Relaxed structures from a DFT study of CH3O adsorbed on Ru(0001) precovered with 1.9 (EtCp) per nm²

They can include metastable forms and reference structures, such as a clean host or a free molecule. Learned potentials proposed many of the starting structures, and made any amorphous part.

A slab (C22H30ORu100), relaxed in rev-vdW-DF2 with the first 50 atoms held:
153
Lattice="13.5531 0 0 -6.7765 11.7373 0 0 0 25" pbc="T T F"
Ru 0 1.565 6
Ru 2.711 1.565 6
Ru 5.421 1.565 6
Ru 8.132 1.565 6
Ru 10.842 1.565 6
Ru -1.355 3.912 6
Ru 1.355 3.912 6
Ru 4.066 3.912 6
Ru 6.777 3.912 6
Ru 9.487 3.912 6
Ru -2.711 6.26 6
Ru 0 6.26 6
Ru 2.711 6.26 6
Ru 5.421 6.26 6
Ru 8.132 6.26 6
Ru -4.066 8.607 6
Ru -1.355 8.607 6
Ru 1.355 8.607 6
Ru 4.066 8.607 6
Ru 6.776 8.607 6
Ru -5.421 10.955 6
Ru -2.711 10.955 6
Ru 0 10.955 6
Ru 2.711 10.955 6
Ru 5.421 10.955 6
Ru 1.355 0.782 8.138
Ru 4.066 0.782 8.138
Ru 6.777 0.782 8.138
Ru 9.487 0.782 8.138
Ru 12.198 0.782 8.138
Ru 0 3.13 8.138
Ru 2.711 3.13 8.138
Ru 5.421 3.13 8.138
Ru 8.132 3.13 8.138
Ru 10.843 3.13 8.138
Ru -1.355 5.477 8.138
Ru 1.355 5.477 8.138
Ru 4.066 5.477 8.138
Ru 6.777 5.477 8.138
Ru 9.487 5.477 8.138
Ru -2.711 7.825 8.138
Ru 0 7.825 8.138
Ru 2.711 7.825 8.138
Ru 5.421 7.825 8.138
Ru 8.132 7.825 8.138
Ru -4.066 10.172 8.138
Ru -1.355 10.172 8.138
Ru 1.355 10.172 8.138
Ru 4.066 10.172 8.138
Ru 6.777 10.172 8.138
Ru -0.016 1.568 10.256
Ru 2.703 1.565 10.28
Ru 5.428 1.565 10.284
Ru 8.136 1.565 10.267
Ru 10.839 1.572 10.29
Ru -1.361 3.909 10.279
Ru 1.35 3.903 10.286
Ru 4.066 3.91 10.251
Ru 6.771 3.909 10.276
Ru 9.491 3.912 10.264
Ru -2.713 6.256 10.27
Ru 0.002 6.263 10.277
Ru 2.72 6.255 10.273
Ru 5.409 6.269 10.285
Ru 8.129 6.261 10.272
Ru -4.066 8.613 10.261
Ru -1.36 8.613 10.265
Ru 1.358 8.609 10.267
Ru 4.066 8.611 10.255
Ru 6.779 8.616 10.284
Ru 2.699 10.948 10.291
Ru -5.418 10.953 10.259
Ru -2.718 10.95 10.273
Ru 0.002 10.955 10.28
Ru 5.412 10.961 10.283
Ru 4.103 0.754 12.314
Ru 6.763 0.793 12.331
Ru 9.509 0.755 12.327
Ru 12.163 0.787 12.337
Ru 2.717 3.145 12.348
Ru 5.403 3.115 12.349
Ru 0.013 3.151 12.331
Ru -1.33 5.476 12.319
Ru 1.337 5.455 12.317
Ru 6.768 5.526 12.329
Ru -2.713 7.83 12.312
Ru -0.014 7.823 12.35
Ru 5.43 7.803 12.325
Ru 8.134 7.814 12.316
Ru -1.374 10.189 12.327
Ru 4.077 10.182 12.322
Ru 1.355 0.808 12.354
Ru 8.129 3.104 12.362
Ru 4.094 5.463 12.355
Ru 9.513 5.497 12.364
Ru 2.73 7.817 12.401
Ru 1.357 10.166 12.44
Ru 6.775 10.155 12.366
Ru 10.847 3.131 12.471
Ru -4.067 10.169 12.464
O 4.067 3.894 13.879
C 8.393 4.543 14.408
C -6.504 11.599 14.424
C 1.571 0.509 14.473
C 8.525 3.1 14.485
C 9.711 5.149 14.48
C 1.759 7.386 14.456
C 0.406 7.968 14.464
C 2.725 8.449 14.53
C 7.221 10.161 14.492
C -4.203 11.167 14.537
H -0.24 2.812 14.643
C 9.973 2.816 14.585
C 10.697 4.053 14.616
C 0.577 9.426 14.595
C 1.978 9.723 14.589
C -4.874 9.894 14.576
H -1.416 10.27 14.566
H 12.893 0.361 14.71
H 6.985 0.496 14.715
H 7.476 5.076 14.693
H 1.956 6.364 14.79
H -1.045 5.177 14.893
H 1.727 1.474 14.96
H 10.351 1.88 15.001
H 7.78 2.481 14.986
H 9.881 6.097 14.993
H -0.4 7.475 15.018
H 8.606 7.803 15.006
H 3.723 8.335 14.956
H 6.498 9.516 14.999
H 2.406 10.63 15.017
H -3.213 11.335 14.966
H -3.317 8.491 15.075
C -0.511 10.252 15.229
C 4.077 3.845 15.3
C -4.373 8.691 15.336
C -1.591 4.345 15.39
H 4.095 2.792 15.632
C -0.637 3.186 15.612
C -0.135 11.673 15.61
H 3.17 4.336 15.694
H 4.971 4.366 15.682
H 5.78 0.478 16.027
H -1.128 2.34 16.116
H -0.858 9.702 16.127
H 0.225 3.497 16.222
H -1.909 4.747 16.374
H 0.68 11.692 16.35
C -4.519 8.864 16.855
H 7.986 9.049 17.134
H -3.921 9.717 17.211
H -4.18 7.962 17.388

A slab (C22H30ORu100), relaxed in rev-vdW-DF2 with the first 50 atoms held:
153
Lattice="13.5531 0 0 -6.7765 11.7373 0 0 0 25" pbc="T T F"
Ru 0 1.565 6
Ru 2.711 1.565 6
Ru 5.421 1.565 6
Ru 8.132 1.565 6
Ru 10.842 1.565 6
Ru -1.355 3.912 6
Ru 1.355 3.912 6
Ru 4.066 3.912 6
Ru 6.777 3.912 6
Ru 9.487 3.912 6
Ru -2.711 6.26 6
Ru 0 6.26 6
Ru 2.711 6.26 6
Ru 5.421 6.26 6
Ru 8.132 6.26 6
Ru -4.066 8.607 6
Ru -1.355 8.607 6
Ru 1.355 8.607 6
Ru 4.066 8.607 6
Ru 6.776 8.607 6
Ru -5.421 10.955 6
Ru -2.711 10.955 6
Ru 0 10.955 6
Ru 2.711 10.955 6
Ru 5.421 10.955 6
Ru 1.355 0.782 8.138
Ru 4.066 0.782 8.138
Ru 6.777 0.782 8.138
Ru 9.487 0.782 8.138
Ru 12.198 0.782 8.138
Ru 0 3.13 8.138
Ru 2.711 3.13 8.138
Ru 5.421 3.13 8.138
Ru 8.132 3.13 8.138
Ru 10.843 3.13 8.138
Ru -1.355 5.477 8.138
Ru 1.355 5.477 8.138
Ru 4.066 5.477 8.138
Ru 6.777 5.477 8.138
Ru 9.487 5.477 8.138
Ru -2.711 7.825 8.138
Ru 0 7.825 8.138
Ru 2.711 7.825 8.138
Ru 5.421 7.825 8.138
Ru 8.132 7.825 8.138
Ru -4.066 10.172 8.138
Ru -1.355 10.172 8.138
Ru 1.355 10.172 8.138
Ru 4.066 10.172 8.138
Ru 6.777 10.172 8.138
Ru 6.772 3.909 10.242
Ru 4.074 8.605 10.242
Ru 0 1.57 10.278
Ru 2.706 1.563 10.266
Ru 5.42 1.57 10.286
Ru 8.132 1.565 10.267
Ru 10.84 1.571 10.288
Ru -1.355 3.921 10.291
Ru 1.352 3.917 10.267
Ru 4.066 3.912 10.281
Ru 9.489 3.915 10.258
Ru -2.717 6.257 10.27
Ru 0.01 6.253 10.263
Ru 2.705 6.266 10.274
Ru 5.421 6.26 10.274
Ru 8.13 6.26 10.28
Ru -4.069 8.614 10.289
Ru -1.362 8.625 10.257
Ru 1.362 8.609 10.289
Ru 6.781 8.613 10.28
Ru -5.411 10.961 10.256
Ru -2.708 10.954 10.264
Ru 0.003 10.952 10.288
Ru 2.705 10.953 10.278
Ru 5.416 10.966 10.268
Ru 4.112 0.794 12.327
Ru 6.756 0.78 12.327
Ru 9.502 0.804 12.323
Ru 12.167 0.83 12.336
Ru 2.723 3.15 12.326
Ru 5.393 3.113 12.336
Ru 10.873 3.118 12.332
Ru -0.01 3.168 12.339
Ru 1.383 5.429 12.331
Ru 4.048 5.46 12.321
Ru -2.668 7.829 12.331
Ru -0.037 7.816 12.32
Ru 5.431 7.824 12.319
Ru 8.131 7.818 12.316
Ru -1.359 10.22 12.332
Ru 1.364 0.82 12.359
Ru 8.136 3.126 12.363
Ru -1.326 5.501 12.351
Ru 6.754 5.487 12.39
Ru 9.482 5.488 12.415
Ru 2.719 7.809 12.375
Ru -4.057 10.18 12.432
Ru 1.341 10.184 12.443
Ru 4.061 10.184 12.358
Ru 6.793 10.171 12.353
O -1.378 7.042 13.913
C 6.998 4.327 14.434
C 3.778 8.743 14.403
C -6.522 11.621 14.396
C 1.518 0.609 14.491
C 8.249 3.553 14.482
C 9.332 4.566 14.481
C 7.285 5.745 14.487
C 8.759 5.886 14.498
C 2.482 8.076 14.506
C 1.487 9.177 14.514
C -4.821 10.004 14.533
C 3.619 10.19 14.469
C 7.262 10.186 14.472
C 2.165 10.44 14.531
C -4.211 11.307 14.509
H 12.862 0.358 14.693
H 4.006 5.688 14.708
H 4.71 8.244 14.697
H 6.052 3.899 14.785
H 10.325 4.333 14.877
H 1.503 6.184 14.874
H 9.252 6.756 14.934
H 0.485 9.04 14.924
H -3.206 11.509 14.888
H 2.564 2.415 15.004
H 6.627 6.461 14.983
H -4.355 9.139 15.007
H 6.582 9.524 15.015
H 4.332 10.82 15.005
H 1.74 11.342 14.969
H 0.804 2.549 15.055
H 7.511 1.664 15.174
H 9.28 1.799 15.157
C 1.645 1.875 15.306
C -1.441 7.069 15.332
C 8.35 2.349 15.396
C 2.261 6.835 15.359
C 3.508 6.008 15.65
H -2.324 6.51 15.682
H -1.517 8.114 15.682
H -0.539 6.604 15.758
H 3.247 5.091 16.199
H 4.244 6.57 16.246
H 1.818 7.157 16.323
C 1.668 1.603 16.817
C 8.336 2.733 16.883
H 2.522 0.967 17.093
H 0.748 1.092 17.14
H 7.406 3.261 17.145
H 9.179 3.396 17.129
H 1.75 2.544 17.382
H 8.41 1.839 17.521

A slab (C22H30ORu100), relaxed in rev-vdW-DF2 with the first 50 atoms held:
153
Lattice="13.5531 0 0 -6.7765 11.7373 0 0 0 25" pbc="T T F"
Ru 0 1.565 6
Ru 2.711 1.565 6
Ru 5.421 1.565 6
Ru 8.132 1.565 6
Ru 10.842 1.565 6
Ru -1.355 3.912 6
Ru 1.355 3.912 6
Ru 4.066 3.912 6
Ru 6.777 3.912 6
Ru 9.487 3.912 6
Ru -2.711 6.26 6
Ru 0 6.26 6
Ru 2.711 6.26 6
Ru 5.421 6.26 6
Ru 8.132 6.26 6
Ru -4.066 8.607 6
Ru -1.355 8.607 6
Ru 1.355 8.607 6
Ru 4.066 8.607 6
Ru 6.776 8.607 6
Ru -5.421 10.955 6
Ru -2.711 10.955 6
Ru 0 10.955 6
Ru 2.711 10.955 6
Ru 5.421 10.955 6
Ru 1.355 0.782 8.138
Ru 4.066 0.782 8.138
Ru 6.777 0.782 8.138
Ru 9.487 0.782 8.138
Ru 12.198 0.782 8.138
Ru 0 3.13 8.138
Ru 2.711 3.13 8.138
Ru 5.421 3.13 8.138
Ru 8.132 3.13 8.138
Ru 10.843 3.13 8.138
Ru -1.355 5.477 8.138
Ru 1.355 5.477 8.138
Ru 4.066 5.477 8.138
Ru 6.777 5.477 8.138
Ru 9.487 5.477 8.138
Ru -2.711 7.825 8.138
Ru 0 7.825 8.138
Ru 2.711 7.825 8.138
Ru 5.421 7.825 8.138
Ru 8.132 7.825 8.138
Ru -4.066 10.172 8.138
Ru -1.355 10.172 8.138
Ru 1.355 10.172 8.138
Ru 4.066 10.172 8.138
Ru 6.777 10.172 8.138
Ru 0 1.565 10.238
Ru 2.71 1.565 10.27
Ru 5.424 1.569 10.278
Ru 8.133 1.577 10.273
Ru 10.837 1.568 10.281
Ru -1.353 3.92 10.265
Ru 1.365 3.912 10.269
Ru 4.065 3.913 10.29
Ru 6.782 3.907 10.277
Ru 9.477 3.91 10.259
Ru -2.703 6.266 10.261
Ru 0.003 6.266 10.282
Ru 2.719 6.266 10.274
Ru 5.415 6.263 10.289
Ru 8.127 6.257 10.27
Ru -4.063 8.609 10.271
Ru -1.36 8.614 10.263
Ru 1.356 8.607 10.262
Ru 4.069 8.602 10.257
Ru 6.781 8.602 10.27
Ru 2.712 10.949 10.303
Ru -5.415 10.963 10.29
Ru -2.711 10.958 10.284
Ru 0.003 10.954 10.274
Ru 5.429 10.963 10.273
Ru 4.104 0.774 12.323
Ru 6.757 0.794 12.33
Ru 9.498 0.774 12.321
Ru 12.177 0.788 12.322
Ru 0.014 3.127 12.336
Ru 5.429 3.123 12.335
Ru -1.34 5.494 12.319
Ru 1.354 5.468 12.312
Ru 4.09 5.488 12.331
Ru 6.735 5.494 12.333
Ru 9.477 5.502 12.341
Ru -2.731 7.843 12.327
Ru 8.173 7.829 12.316
Ru -4.053 10.132 12.329
Ru 6.765 10.125 12.339
Ru -1.399 10.185 12.335
Ru 4.11 10.196 12.33
Ru 1.373 0.76 12.408
Ru 2.737 3.132 12.439
Ru 10.833 3.123 12.362
Ru -0.019 7.816 12.405
Ru 2.69 7.802 12.413
Ru 5.45 7.834 12.365
Ru 1.34 10.185 12.356
Ru 8.133 3.123 12.461
O 5.62 9.302 13.952
C 0.488 1.474 14.438
C 0.412 2.944 14.441
C 10.671 4.464 14.389
C 1.867 1.043 14.535
C 2.686 2.281 14.531
C 10.376 3.048 14.492
C 1.81 3.418 14.501
C 9.427 5.22 14.47
C 0.532 7.594 14.528
C 2.013 7.587 14.532
C 0.108 8.972 14.467
C 2.444 8.957 14.475
C 1.283 9.858 14.483
C 8.904 2.933 14.605
C 8.338 4.245 14.627
H -1.917 4.904 14.669
H 6.515 5.418 14.657
H -0.346 0.848 14.781
H 5.826 2.947 14.754
H -0.877 9.311 14.805
H 3.423 9.3 14.808
H 2.079 4.396 14.907
H 7.234 0.026 15.034
H 3.681 2.301 14.975
H 11.045 2.335 14.978
H -0.366 3.451 15.019
H 9.383 6.196 14.96
H -0.062 6.809 14.998
H 2.601 6.799 15.006
H 8.418 2.068 15.053
H -5.091 10.708 15.076
H -3.435 11.312 15.056
H 2.227 11.667 15.109
C 7.051 4.663 15.288
C 5.998 9.117 15.311
C 1.299 11.108 15.334
C -4.469 11.579 15.342
H 6.981 8.618 15.367
C 6.091 3.544 15.652
H 5.25 8.489 15.825
H 6.059 10.097 15.818
H 5.161 3.95 16.077
H 7.329 5.229 16.2
H 6.534 2.849 16.384
C 1.218 10.807 16.837
C 2.235 0.103 16.854
H 2.872 0.954 17.141
H 0.282 10.286 17.086
H 1.205 0.336 17.166
H 2.055 10.167 17.156
H -4.204 10.958 17.419
H 1.257 11.736 17.428

A slab (C22H30ORu100), relaxed in rev-vdW-DF2 with the first 50 atoms held:
153
Lattice="13.5531 0 0 -6.7765 11.7373 0 0 0 25" pbc="T T F"
Ru 0 1.565 6
Ru 2.711 1.565 6
Ru 5.421 1.565 6
Ru 8.132 1.565 6
Ru 10.842 1.565 6
Ru -1.355 3.912 6
Ru 1.355 3.912 6
Ru 4.066 3.912 6
Ru 6.777 3.912 6
Ru 9.487 3.912 6
Ru -2.711 6.26 6
Ru 0 6.26 6
Ru 2.711 6.26 6
Ru 5.421 6.26 6
Ru 8.132 6.26 6
Ru -4.066 8.607 6
Ru -1.355 8.607 6
Ru 1.355 8.607 6
Ru 4.066 8.607 6
Ru 6.776 8.607 6
Ru -5.421 10.955 6
Ru -2.711 10.955 6
Ru 0 10.955 6
Ru 2.711 10.955 6
Ru 5.421 10.955 6
Ru 1.355 0.782 8.138
Ru 4.066 0.782 8.138
Ru 6.777 0.782 8.138
Ru 9.487 0.782 8.138
Ru 12.198 0.782 8.138
Ru 0 3.13 8.138
Ru 2.711 3.13 8.138
Ru 5.421 3.13 8.138
Ru 8.132 3.13 8.138
Ru 10.843 3.13 8.138
Ru -1.355 5.477 8.138
Ru 1.355 5.477 8.138
Ru 4.066 5.477 8.138
Ru 6.777 5.477 8.138
Ru 9.487 5.477 8.138
Ru -2.711 7.825 8.138
Ru 0 7.825 8.138
Ru 2.711 7.825 8.138
Ru 5.421 7.825 8.138
Ru 8.132 7.825 8.138
Ru -4.066 10.172 8.138
Ru -1.355 10.172 8.138
Ru 1.355 10.172 8.138
Ru 4.066 10.172 8.138
Ru 6.777 10.172 8.138
Ru 0.004 6.261 10.246
Ru -0.005 1.567 10.284
Ru 2.708 1.564 10.274
Ru 5.421 1.563 10.264
Ru 8.135 1.573 10.291
Ru 10.847 1.57 10.265
Ru -1.359 3.913 10.278
Ru 1.362 3.915 10.289
Ru 4.065 3.912 10.277
Ru 6.771 3.918 10.274
Ru 9.487 3.906 10.257
Ru -2.712 6.245 10.288
Ru 2.712 6.253 10.278
Ru 5.415 6.269 10.287
Ru 8.127 6.263 10.262
Ru -4.066 8.617 10.271
Ru -1.35 8.619 10.289
Ru 1.348 8.612 10.268
Ru 4.071 8.608 10.257
Ru 6.785 8.616 10.259
Ru 2.719 10.947 10.29
Ru -5.421 10.96 10.274
Ru -2.71 10.95 10.256
Ru 0.005 10.958 10.275
Ru 5.426 10.955 10.275
Ru 1.306 0.8 12.343
Ru 4.072 0.812 12.348
Ru 6.814 0.772 12.328
Ru 9.485 0.76 12.319
Ru 12.22 0.801 12.332
Ru 0.023 3.079 12.33
Ru 5.405 3.142 12.327
Ru 2.701 3.159 12.335
Ru 4.067 5.425 12.327
Ru -1.306 5.492 12.331
Ru 6.752 5.482 12.332
Ru 9.486 5.492 12.35
Ru -2.734 7.826 12.305
Ru 0.006 7.806 12.341
Ru 8.141 7.83 12.316
Ru 1.337 10.176 12.321
Ru 6.801 10.18 12.333
Ru 8.117 3.115 12.384
Ru 10.847 3.117 12.44
Ru 1.352 5.472 12.357
Ru 2.738 7.84 12.408
Ru 5.443 7.808 12.375
Ru -4.068 10.151 12.396
Ru -1.348 10.17 12.423
Ru 4.067 10.185 12.37
O 0.037 6.275 13.897
C 8.313 4.452 14.415
C 5.172 9.168 14.434
C -3.822 11.548 14.436
C 4.178 0.613 14.478
C 8.584 3.032 14.511
C 10.636 4.192 14.513
C 9.566 5.213 14.472
C 3.531 7.495 14.521
C 4.987 7.731 14.491
C 2.867 8.767 14.506
C 3.881 9.849 14.498
C -2.023 10.035 14.538
C -3.501 10.138 14.514
C -1.495 11.374 14.477
C 10.053 2.884 14.558
H 7.356 4.892 14.727
H 1.987 0.221 14.75
H 6.099 9.661 14.751
H -0.493 11.639 14.831
H -1.922 4.409 14.9
H 3.1 6.574 14.919
H 1.861 8.931 14.902
H 10.548 2.027 15.008
H 7.909 2.333 15.01
H 5.144 2.47 14.971
H -3.005 7.056 14.986
H 5.695 7.068 14.993
H 8.786 7.123 15.033
H -1.497 9.207 15.016
H -4.143 9.422 15.028
H 3.383 2.518 15.059
H 2.782 11.605 15.061
H 11.321 0.03 15.159
C 4.258 1.883 15.294
C 0.075 6.254 15.319
C 9.651 6.481 15.292
C 3.707 11.076 15.364
H 0.15 5.211 15.672
H -0.842 6.715 15.724
H 0.951 6.817 15.68
C 4.328 1.615 16.804
C 9.678 6.221 16.805
C 3.653 10.745 16.862
H 5.216 1.017 17.061
H 3.441 1.061 17.145
H -2.998 5.619 17.089
H 8.78 5.67 17.122
H 2.802 10.085 17.093
H 4.572 10.233 17.186
H 4.379 2.558 17.368
H -3.838 7.166 17.368
H 3.544 11.661 17.463
